Relaxed structures: Fd-3m PrPt2(110) on Fd-3m NdPt2(110)

1 cell of PrPt2(110) on 1 of NdPt2(110), with [1-10] along [1-10]; the film is strained by −0.4% and −0.4% in the plane and +0.6% along its normal. The learned potential PET-MAD placed the film on the substrate, for up to three pairs of terminations. DFT then relaxed up to 6 Å on each side of the interface, with the rest of the substrate held and the rest of the film rigid, and the same atoms of each slab alone.

The interface (10 Nd, 10 Pr and 40 Pt atoms), relaxed in r2SCAN+rVV10:
60
Lattice="5.473 0 0 0 7.74 0 0 0 40.32" pbc="T T F"
Pt 2.742 7.135 6.592
Nd 2.736 2.239 7.235
Nd 0.002 7.54 7.418
Pt 1.352 4.78 7.943
Pt 4.122 4.781 7.942
Pt 0.003 2.562 8.675
Pt 2.737 6.74 9.191
Pt 1.364 0.968 10.417
Pt 4.112 0.967 10.416
Nd 2.737 3.725 10.438
Nd 5.472 5.82 10.511
Pt 0.001 2.909 11.797
Pt 2.738 6.81 11.892
Nd 0 0 13.232
Nd 2.736 1.935 13.232
Pt 1.368 4.838 13.232
Pt 4.105 4.838 13.232
Pt 0 2.885 14.555
Pt 2.737 6.765 14.587
Pt 1.37 0.962 15.945
Pt 4.107 0.96 15.945
Nd 2.738 3.862 15.952
Nd 0.002 5.802 15.956
Pt 0.001 2.896 17.299
Pt 2.738 6.765 17.312
Nd 2.736 1.931 18.668
Pt 1.368 4.832 18.671
Pt 4.104 4.83 18.671
Nd 0 7.73 18.68
Pt 0.002 2.892 20.034
Pt 2.738 6.774 20.043
Pt 1.372 0.963 21.404
Pt 4.108 0.961 21.404
Pr 2.74 3.856 21.405
Pr 0.003 5.804 21.415
Pt 0.002 2.897 22.783
Pt 2.738 6.768 22.794
Pr 2.738 1.937 24.15
Pr 0.001 7.732 24.149
Pt 1.37 4.834 24.163
Pt 4.107 4.834 24.163
Pt 0.001 2.893 25.521
Pt 2.739 6.766 25.55
Pt 1.376 0.977 26.892
Pt 4.107 0.97 26.894
Pr 2.737 3.872 26.897
Pr 0.007 5.819 26.894
Pt 0.003 2.949 28.226
Pt 2.74 6.784 28.325
Pr 2.74 1.955 29.613
Pt 1.376 4.841 29.707
Pt 4.105 4.841 29.706
Pr 0.001 7.596 29.691
Pt 0.007 2.872 30.932
Pt 2.739 6.419 31.464
Pt 1.388 0.903 32.178
Pt 4.087 0.91 32.178
Pr 2.729 3.657 32.717
Pr 5.465 6.099 32.897
Pt 5.467 3.251 33.532

The strained slab of Fd-3m PrPt2(110) alone (10 Pr and 20 Pt atoms), relaxed in r2SCAN+rVV10:
30
Lattice="5.473 0 0 0 7.74 0 0 0 26.88" pbc="T T F"
Pt 0.002 3.142 6.841
Pr 2.738 3.628 7.791
Pr 0.002 5.889 7.842
Pt 1.381 0.898 8.198
Pt 4.098 0.898 8.198
Pt 2.739 6.492 9.029
Pt 0.003 2.854 9.438
Pt 1.377 4.82 10.681
Pt 4.104 4.822 10.68
Pr 2.74 1.937 10.754
Pr 0.004 7.672 10.751
Pt 2.74 6.778 12.038
Pt 0.002 2.926 12.109
Pt 1.377 0.967 13.453
Pt 4.108 0.96 13.455
Pr 2.738 3.861 13.458
Pr 0.007 5.809 13.456
Pt 0.003 2.939 14.787
Pt 2.741 6.774 14.886
Pr 2.74 1.945 16.174
Pt 1.377 4.831 16.268
Pt 4.106 4.83 16.267
Pr 0.001 7.586 16.252
Pt 0.007 2.862 17.493
Pt 2.74 6.409 18.025
Pt 1.389 0.893 18.739
Pt 4.088 0.9 18.739
Pr 2.73 3.647 19.278
Pr 5.466 6.089 19.458
Pt 5.468 3.241 20.093

The interface (10 Nd, 10 Pr and 40 Pt atoms), relaxed in r2SCAN+rVV10:
60
Lattice="5.473 0 0 0 7.74 0 0 0 40.32" pbc="T T F"
Nd 2.733 3.662 6.91
Nd 0.001 6.028 6.898
Pt 1.371 0.969 7.442
Pt 4.11 0.965 7.444
Pt 0.001 3.201 8.096
Pt 2.739 6.476 8.094
Pt 1.377 4.833 9.771
Pt 4.112 4.844 9.77
Nd 2.742 2.005 9.908
Nd 0.007 7.665 9.91
Pt 0.002 2.922 11.196
Pt 2.739 6.751 11.201
Pt 1.368 0.968 12.601
Pt 4.105 0.968 12.601
Nd 2.736 3.87 12.601
Nd 0 5.805 12.601
Pt 0 2.903 13.969
Pt 2.736 6.772 13.969
Nd 2.762 1.918 15.308
Pt 1.384 4.82 15.298
Pt 4.114 4.834 15.32
Nd 0.028 7.604 15.491
Pt 0.021 2.907 16.619
Pt 2.716 6.769 16.704
Pt 4.144 1 17.986
Pt 1.444 1.077 18.026
Nd 2.757 3.871 18.12
Nd 0.041 6.156 18.889
Pt 0.009 3.085 19.288
Pt 2.776 6.785 19.415
Pt 1.004 0.905 20.689
Pt 3.778 4.633 20.817
Pr 3.744 1.566 21.265
Pr 1.034 3.838 21.991
Pt 2.344 6.631 22.086
Pt 5.115 6.696 22.126
Pt 1.058 0.93 23.414
Pt 3.759 4.789 23.501
Pr 3.748 0.087 24.649
Pt 2.391 2.869 24.821
Pt 5.132 2.862 24.799
Pr 1.013 5.77 24.82
Pt 1.024 0.921 26.162
Pt 3.76 4.784 26.166
Pr 3.765 1.877 27.543
Pr 1.023 3.824 27.546
Pt 2.392 6.725 27.543
Pt 5.135 6.719 27.541
Pt 1.027 0.941 28.939
Pt 3.763 4.764 28.935
Pr 3.769 0.021 30.238
Pr 1.034 5.68 30.237
Pt 2.403 2.847 30.372
Pt 5.137 2.861 30.373
Pt 1.024 1.218 32.048
Pt 3.762 4.494 32.048
Pt 2.401 6.73 32.701
Pt 5.14 6.716 32.7
Pr 3.76 1.678 33.232
Pr 1.029 4.046 33.245

The strained slab of Fd-3m PrPt2(110) alone (10 Pr and 20 Pt atoms), relaxed in r2SCAN+rVV10:
30
Lattice="5.473 0 0 0 7.74 0 0 0 25.92" pbc="T T F"
Pr 1.08 4.361 6.625
Pt 3.817 4.877 6.955
Pt 1.08 1.47 7.107
Pr 3.816 2.123 8.095
Pt 2.441 6.859 8.241
Pt 5.189 6.862 8.241
Pt 3.817 4.87 9.597
Pt 1.081 0.964 9.662
Pr 1.08 5.614 10.682
Pr 3.817 7.722 10.929
Pt 2.459 2.869 10.989
Pt 5.176 2.869 10.989
Pt 1.081 0.948 12.311
Pt 3.817 4.811 12.314
Pr 3.822 1.903 13.692
Pr 1.08 3.851 13.694
Pt 5.192 6.745 13.69
Pt 2.449 6.752 13.692
Pt 1.084 0.967 15.088
Pt 3.82 4.79 15.084
Pr 3.825 0.048 16.387
Pr 1.091 5.706 16.386
Pt 2.46 2.873 16.521
Pt 5.194 2.887 16.521
Pt 1.08 1.245 18.197
Pt 3.819 4.52 18.197
Pt 5.197 6.743 18.849
Pt 2.458 6.757 18.85
Pr 3.817 1.705 19.381
Pr 1.085 4.072 19.393

The interface (10 Nd, 10 Pr and 40 Pt atoms), relaxed in r2SCAN+rVV10:
60
Lattice="5.473 0 0 0 7.74 0 0 0 40.32" pbc="T T F"
Pt 5.47 2.719 7.034
Pt 2.738 6.981 7.047
Nd 2.732 2.184 7.504
Nd 5.471 7.509 7.513
Pt 1.368 4.843 8.327
Pt 4.102 4.841 8.328
Pt 0.003 2.869 9.652
Pt 2.736 6.8 9.663
Nd 2.734 3.774 10.899
Nd 5.468 5.9 10.9
Pt 1.369 0.968 10.999
Pt 4.108 0.967 10.998
Pt 0 2.903 12.368
Pt 2.736 6.772 12.368
Nd 0 0 13.736
Nd 2.736 1.935 13.736
Pt 1.368 4.838 13.736
Pt 4.105 4.838 13.736
Pt 0 2.891 15.068
Pt 2.736 6.785 15.068
Pt 1.368 0.969 16.454
Pt 4.105 0.967 16.454
Nd 2.736 3.873 16.452
Nd 0 5.805 16.455
Pt 5.472 2.912 17.801
Pt 2.735 6.764 17.801
Nd 2.734 1.939 19.169
Pt 1.366 4.838 19.171
Pt 4.103 4.838 19.171
Nd 5.471 7.739 19.173
Pt 5.471 2.892 20.534
Pt 2.735 6.784 20.534
Pt 1.365 0.967 21.905
Pt 4.101 0.97 21.905
Pr 2.733 3.863 21.904
Pr 5.47 5.813 21.904
Pt 5.47 2.91 23.281
Pt 2.734 6.767 23.282
Pr 2.733 1.943 24.647
Pr 5.47 7.732 24.648
Pt 1.366 4.838 24.661
Pt 4.102 4.838 24.661
Pt 5.47 2.907 26.021
Pt 2.733 6.769 26.024
Pt 1.366 0.971 27.401
Pt 4.108 0.964 27.399
Pr 2.739 3.862 27.401
Pr 5.469 5.81 27.404
Pt 0 2.926 28.798
Pt 2.736 6.749 28.794
Pr 2.742 2.006 30.096
Pr 0.007 7.665 30.095
Pt 1.376 4.832 30.231
Pt 4.11 4.846 30.231
Pt 5.47 3.204 31.907
Pt 2.735 6.479 31.906
Pt 1.375 0.976 32.56
Pt 4.114 0.961 32.559
Pr 2.734 3.663 33.091
Pr 0.002 6.031 33.103
